Relaxed structures: Fm-3m NaBr(100) on P63/mmc WSe2(0001)

5 cells of NaBr(100) on 9 of WSe2(0001), with [001] along [1-100]; the film is strained by +0.8% and −3.0% in the plane and +0.7% along its normal. The learned potential PET-MAD placed the film on the substrate, for up to three pairs of terminations. DFT then relaxed up to 6 Å on each side of the interface, with the rest of the substrate held and the rest of the film rigid, and the same atoms of each slab alone.

The interface (35 Br, 35 Na, 72 Se and 36 W atoms), relaxed in r2SCAN+rVV10:
178
Lattice="0 5.7146 0 -14.8469 -2.8573 0 0 0 57.6" pbc="T T F"
Se -13.191 -1.912 6.615
Se -14.841 0.946 6.615
Se -11.541 0.946 6.615
Se -8.242 0.946 6.615
Se -4.942 0.946 6.615
Se -1.643 0.946 6.615
Se -9.892 3.803 6.615
Se -6.592 3.803 6.615
Se -3.293 3.803 6.615
W -14.843 -0.959 8.279
W -11.544 -0.959 8.279
W -8.245 -0.959 8.279
W -13.194 1.898 8.279
W -9.894 1.898 8.279
W -6.595 1.898 8.279
W -3.296 1.898 8.279
W -4.945 4.755 8.279
W -1.646 4.755 8.279
Se -13.193 -1.912 9.939
Se -14.843 0.945 9.939
Se -11.544 0.945 9.939
Se -8.245 0.945 9.939
Se -4.945 0.945 9.939
Se -1.646 0.945 9.939
Se -9.894 3.803 9.939
Se -6.595 3.802 9.939
Se -3.296 3.803 9.939
Se -11.548 -0.952 13.255
Se -8.248 -0.952 13.255
Se -4.949 -0.952 13.255
Se -13.197 1.905 13.255
Se -9.898 1.905 13.255
Se -6.599 1.905 13.255
Se -3.299 1.905 13.255
Se 0 1.905 13.255
Se -1.65 4.762 13.255
W -13.197 -1.905 14.921
W -9.898 -1.905 14.921
W -11.548 0.952 14.921
W -8.248 0.952 14.921
W -4.949 0.952 14.921
W -1.65 0.952 14.921
W -6.599 3.81 14.921
W -3.299 3.81 14.921
W 0 3.81 14.921
Se -11.548 -0.952 16.587
Se -8.248 -0.952 16.587
Se -4.949 -0.952 16.587
Se -13.197 1.905 16.587
Se -9.898 1.905 16.587
Se -6.599 1.905 16.587
Se -3.299 1.905 16.587
Se 0 1.905 16.587
Se -1.65 4.762 16.587
Se -13.197 -1.905 19.797
Se -9.898 -1.905 19.797
Se -11.548 0.952 19.797
Se -8.248 0.952 19.797
Se -4.949 0.952 19.797
Se -1.65 0.952 19.797
Se -6.599 3.81 19.797
Se -3.299 3.81 19.797
Se 0 3.81 19.797
W -11.548 -0.952 21.463
W -8.248 -0.952 21.463
W -4.949 -0.952 21.463
W -13.197 1.905 21.463
W -9.898 1.905 21.463
W -6.599 1.905 21.463
W -3.299 1.905 21.463
W 0 1.905 21.463
W -1.65 4.762 21.463
Se -13.197 -1.905 23.129
Se -9.898 -1.905 23.129
Se -11.548 0.952 23.129
Se -8.248 0.952 23.129
Se -4.949 0.952 23.129
Se -1.65 0.952 23.129
Se -6.599 3.81 23.129
Se -3.299 3.81 23.129
Se 0 3.81 23.129
Se -11.561 -0.945 26.408
Se -8.26 -0.941 26.406
Se -4.961 -0.946 26.407
Se -13.206 1.912 26.408
Se -9.911 1.915 26.406
Se -6.608 1.913 26.406
Se -3.313 1.913 26.406
Se -0.01 1.915 26.406
Se -1.661 4.774 26.407
W -13.21 -1.899 28.075
W -9.91 -1.894 28.072
W -11.557 0.958 28.075
W -8.259 0.966 28.07
W -4.96 0.958 28.074
W -1.662 0.966 28.07
W -6.611 3.817 28.073
W -3.31 3.817 28.073
W -0.011 3.82 28.072
Se -11.563 -0.95 29.74
Se -4.961 -0.952 29.738
Se -8.26 -0.935 29.735
Se -13.205 1.907 29.74
Se -9.909 1.918 29.738
Se -6.607 1.912 29.74
Se -3.314 1.912 29.74
Se -0.012 1.918 29.738
Se -1.661 4.78 29.735
Br -13.85 -2.388 33.14
Br -10.879 0.468 33.14
Br -4.942 0.485 33.145
Br -7.912 3.3 33.133
Br -1.971 3.298 33.132
Na -7.91 0.445 33.205
Na -1.972 0.444 33.204
Na -13.848 0.468 33.205
Na -10.88 3.323 33.203
Na -4.941 3.338 33.204
Na -13.852 -2.396 36.107
Br -13.853 0.462 36.127
Na -10.883 0.461 36.108
Br -7.914 0.455 36.127
Na -4.944 0.467 36.108
Br -1.975 0.454 36.126
Br -10.883 3.318 36.127
Na -7.914 3.312 36.106
Br -4.944 3.324 36.126
Na -1.975 3.311 36.106
Br -13.854 -2.398 39.079
Na -13.854 0.46 39.079
Br -10.884 0.46 39.079
Na -7.915 0.46 39.079
Br -4.946 0.46 39.079
Na -1.976 0.46 39.079
Na -10.884 3.317 39.079
Br -7.915 3.317 39.079
Na -4.946 3.317 39.079
Br -1.976 3.317 39.079
Na -13.854 -2.398 42.044
Br -13.854 0.46 42.044
Na -10.884 0.46 42.044
Br -7.915 0.46 42.044
Na -4.946 0.46 42.044
Br -1.976 0.46 42.044
Br -10.884 3.317 42.044
Na -7.915 3.317 42.044
Br -4.946 3.317 42.044
Na -1.976 3.317 42.044
Br -13.854 -2.398 45.009
Na -13.854 0.46 45.009
Br -10.884 0.46 45.009
Na -7.915 0.46 45.009
Br -4.946 0.46 45.009
Na -1.976 0.46 45.009
Na -10.884 3.317 45.009
Br -7.915 3.317 45.009
Na -4.946 3.317 45.009
Br -1.976 3.317 45.009
Na -13.842 -2.393 47.992
Br -13.851 0.461 47.955
Na -10.872 0.465 47.992
Br -7.912 0.461 47.955
Na -4.934 0.465 47.992
Br -1.974 0.461 47.955
Br -10.882 3.318 47.955
Na -7.903 3.322 47.992
Br -4.943 3.318 47.955
Na -1.964 3.322 47.992
Na -13.848 0.461 50.865
Na -7.909 0.461 50.865
Na -1.97 0.461 50.865
Na -10.878 3.318 50.865
Na -4.94 3.318 50.865
Br -13.848 -2.398 51.003
Br -10.879 0.46 51.003
Br -4.94 0.46 51.003
Br -7.91 3.317 51.003
Br -1.971 3.317 51.003

The strained slab of Fm-3m NaBr(100) alone (35 Br and 35 Na atoms), relaxed in r2SCAN+rVV10:
70
Lattice="0 5.7146 0 -14.8469 -2.8573 0 0 0 32" pbc="T T F"
Br -13.846 -2.399 7.045
Br -10.877 0.457 7.048
Br -7.91 3.312 7.043
Br -1.968 3.318 7.047
Br -4.94 0.458 7.056
Na -13.847 0.459 7.189
Na -7.91 0.461 7.191
Na -1.97 0.464 7.189
Na -10.876 3.312 7.182
Na -4.939 3.317 7.183
Na -13.849 -2.395 10.043
Na -10.883 0.458 10.044
Na -4.944 0.465 10.045
Na -7.909 3.314 10.04
Na -1.974 3.327 10.046
Br -13.853 0.461 10.088
Br -7.912 0.458 10.089
Br -1.974 0.464 10.09
Br -10.88 3.316 10.086
Br -4.94 3.318 10.087
Br -13.857 -2.398 13.034
Na -13.857 0.459 13.034
Br -10.888 0.46 13.034
Na -7.918 0.459 13.034
Br -4.949 0.46 13.034
Na -1.98 0.459 13.034
Na -10.888 3.317 13.034
Br -7.918 3.317 13.034
Na -4.949 3.317 13.034
Br -1.98 3.317 13.034
Na -13.857 -2.398 15.999
Br -13.857 0.459 15.999
Na -10.888 0.46 15.999
Br -7.918 0.459 15.999
Na -4.949 0.46 15.999
Br -1.98 0.459 15.999
Br -10.888 3.317 15.999
Na -7.918 3.317 15.999
Br -4.949 3.317 15.999
Na -1.98 3.317 15.999
Br -13.857 -2.398 18.963
Na -13.857 0.459 18.963
Br -10.888 0.46 18.963
Na -7.918 0.459 18.963
Br -4.949 0.46 18.963
Na -1.98 0.459 18.963
Na -10.888 3.317 18.963
Br -7.918 3.317 18.963
Na -4.949 3.317 18.963
Br -1.98 3.317 18.963
Na -13.845 -2.393 21.947
Br -13.855 0.461 21.91
Na -10.876 0.465 21.947
Br -7.916 0.461 21.91
Na -4.937 0.465 21.947
Br -1.977 0.461 21.91
Br -10.885 3.318 21.91
Na -7.906 3.322 21.947
Br -4.947 3.318 21.91
Na -1.968 3.322 21.947
Na -13.851 0.461 24.819
Na -7.912 0.461 24.819
Na -1.974 0.461 24.819
Na -10.882 3.318 24.819
Na -4.943 3.318 24.819
Br -13.852 -2.398 24.957
Br -10.882 0.459 24.957
Br -4.944 0.459 24.957
Br -7.913 3.317 24.957
Br -1.974 3.317 24.957
